Relaxed structures from a DFT study of gaseous AlCl(PH3); name: chloro(phosphine)aluminium

They can include metastable forms and fragments. An ion may have rearranged or come apart. Learned potentials proposed many of the starting structures.

The neutral form of AlCl(PH3) (1 Al, 1 Cl, 3 H and 1 P atoms, singlet), relaxed in ωB97X-D3(BJ):
6
pbc="F F F"
Al -0.873 1.319 -1.981
Cl 0.961 0.194 -2.326
P -0.301 -0.067 0.736
H -0.093 -1.434 0.459
H 1.042 0.229 1.042
H -0.736 -0.241 2.07

The cation of AlCl(PH3) (1 Al, 1 Cl, 3 H and 1 P atoms, charge +1, doublet), relaxed in ωB97X-D3(BJ):
6
pbc="F F F"
Al -0.767 1.044 -1.391
Cl 0.722 0.49 -2.698
P -0.124 -0.162 0.674
H -0.045 -1.55 0.487
H 1.156 0.19 1.127
H -0.941 -0.012 1.802

The anion of AlCl(PH3) (1 Al, 1 Cl, 3 H and 1 P atoms, charge -1, doublet), relaxed in ωB97X-D3(BJ):
6
pbc="F F F"
Al -0.985 1.198 -1.428
Cl 0.863 0.324 -2.558
P -0.118 -0.105 0.533
H 0.018 -1.53 0.575
H 1.141 0.098 1.185
H -0.918 0.015 1.694
